Relaxed structures: P-3m1 SrMg2Bi2(0001) on R-3m RbDyS2(0001)

3 cells of SrMg2Bi2(0001) on 4 of RbDyS2(0001), with [01-10] along [1-210]; the film is strained by −2.7% and −2.7% in the plane and +1.8% along its normal. The learned potential PET-MAD placed the film on the substrate, for up to three pairs of terminations. DFT then relaxed up to 6 Å on each side of the interface, with the rest of the substrate held and the rest of the film rigid, and the same atoms of each slab alone.

The interface (18 Bi, 12 Dy, 18 Mg, 12 Rb, 24 S and 9 Sr atoms), relaxed in r2SCAN+rVV10:
93
Lattice="-8.0826 0 0 4.0413 -6.9997 0 0 0 60.48" pbc="T T F"
Rb -2.047 -3.515 6.738
Rb -4.067 -0.015 6.738
S -4.039 -4.662 8.812
S -0.011 -4.671 8.788
S -6.06 -1.163 8.812
S -2.032 -1.171 8.788
Dy 2.032 -5.827 10.249
Dy 0.011 -2.327 10.249
Dy -2.044 -5.844 10.29
Dy -4.064 -2.344 10.29
S 0.011 -6.99 11.757
S -2.01 -3.49 11.757
S 2.004 -3.507 11.756
S -0.017 -0.007 11.756
Rb -4.041 -4.667 14.067
Rb 0 -4.667 14.067
Rb -6.062 -1.167 14.067
Rb -2.021 -1.167 14.067
S -2.021 -5.833 16.4
S 2.021 -5.833 16.4
S -4.041 -2.333 16.4
S 0 -2.333 16.4
Dy -2.021 -3.5 17.871
Dy 2.021 -3.5 17.871
Dy -4.041 0 17.871
Dy 0 0 17.871
S -4.041 -4.667 19.343
S 0 -4.667 19.343
S -6.062 -1.167 19.343
S -2.021 -1.167 19.343
Rb -2.021 -5.833 21.676
Rb 2.021 -5.833 21.676
Rb -4.041 -2.333 21.676
Rb 0 -2.333 21.676
S -4.033 -6.987 24.002
S -0.01 -6.996 24.01
S -6.053 -3.487 23.999
S -2.025 -3.494 24.006
Dy -4.058 -4.666 25.483
Dy 0.019 -4.645 25.465
Dy -6.088 -1.172 25.495
Dy -2.002 -1.145 25.467
S 2.034 -5.806 26.939
S -4.056 -2.318 26.938
S -2.021 -5.833 26.952
S -0.006 -2.328 26.954
Rb 0.065 -6.966 28.948
Rb -2.068 -3.51 28.926
Mg 1.981 -3.847 31.558
Mg -2.129 -6.249 31.94
Mg -2.004 -1.53 32.053
Bi -0.669 -3.928 32.543
Bi -4.756 -1.583 32.535
Bi 3.277 -6.134 32.598
Sr 0.627 -6.208 34.738
Sr -3.417 -3.881 34.731
Sr 0.649 -1.564 34.721
Bi -2.061 -6.218 36.78
Bi 1.98 -3.885 36.78
Bi -2.061 -1.552 36.78
Mg 3.326 -6.218 37.787
Mg -0.715 -3.885 37.787
Mg -4.756 -1.551 37.787
Mg -2.058 -6.219 39.748
Mg 1.983 -3.885 39.748
Mg -2.058 -1.552 39.748
Bi 3.329 -6.218 40.755
Bi -0.712 -3.885 40.755
Bi -4.753 -1.552 40.755
Sr 0.634 -6.219 42.808
Sr -3.407 -3.886 42.808
Sr 0.634 -1.552 42.808
Bi -2.061 -6.218 44.861
Bi 1.98 -3.885 44.861
Bi -2.061 -1.552 44.861
Mg 3.326 -6.218 45.868
Mg -0.715 -3.885 45.868
Mg -4.756 -1.551 45.868
Mg -2.058 -6.219 47.829
Mg 1.983 -3.885 47.829
Mg -2.058 -1.552 47.829
Bi 3.329 -6.218 48.836
Bi -0.712 -3.885 48.836
Bi -4.753 -1.552 48.836
Sr 0.639 -6.22 50.907
Sr -3.402 -3.887 50.907
Sr 0.639 -1.554 50.907
Bi -2.06 -6.223 53.071
Bi 1.982 -3.89 53.071
Bi -2.06 -1.557 53.071
Mg 3.326 -6.22 53.749
Mg -0.715 -3.887 53.749
Mg -4.756 -1.554 53.749

The strained slab of P-3m1 SrMg2Bi2(0001) alone (18 Bi, 18 Mg and 9 Sr atoms), relaxed in r2SCAN+rVV10:
45
Lattice="-8.0826 0 0 4.0413 -6.9997 0 0 0 35.84" pbc="T T F"
Mg -2.067 -6.203 6.977
Mg 1.976 -3.871 6.977
Mg -2.065 -1.539 6.976
Bi 3.324 -6.208 7.66
Bi -0.719 -3.871 7.659
Bi -4.757 -1.538 7.659
Sr 0.634 -6.208 9.829
Sr -3.408 -3.873 9.826
Sr 0.634 -1.542 9.829
Bi -2.06 -6.208 11.895
Bi 1.981 -3.874 11.895
Bi -2.06 -1.541 11.895
Mg 3.327 -6.207 12.902
Mg -0.714 -3.874 12.902
Mg -4.755 -1.54 12.902
Mg -2.057 -6.208 14.862
Mg 1.984 -3.875 14.862
Mg -2.057 -1.541 14.862
Bi 3.331 -6.208 15.87
Bi -0.711 -3.874 15.87
Bi -4.752 -1.541 15.87
Sr 0.635 -6.208 17.923
Sr -3.406 -3.875 17.923
Sr 0.635 -1.541 17.923
Bi -2.06 -6.208 19.975
Bi 1.981 -3.874 19.975
Bi -2.06 -1.541 19.975
Mg 3.327 -6.207 20.983
Mg -0.714 -3.874 20.983
Mg -4.755 -1.54 20.983
Mg -2.057 -6.208 22.943
Mg 1.984 -3.875 22.943
Mg -2.057 -1.541 22.943
Bi 3.331 -6.208 23.95
Bi -0.711 -3.874 23.95
Bi -4.752 -1.541 23.95
Sr 0.64 -6.21 26.022
Sr -3.401 -3.876 26.022
Sr 0.64 -1.543 26.022
Bi -2.059 -6.212 28.186
Bi 1.982 -3.879 28.186
Bi -2.059 -1.546 28.186
Mg 3.327 -6.209 28.864
Mg -0.714 -3.876 28.864
Mg -4.755 -1.543 28.864
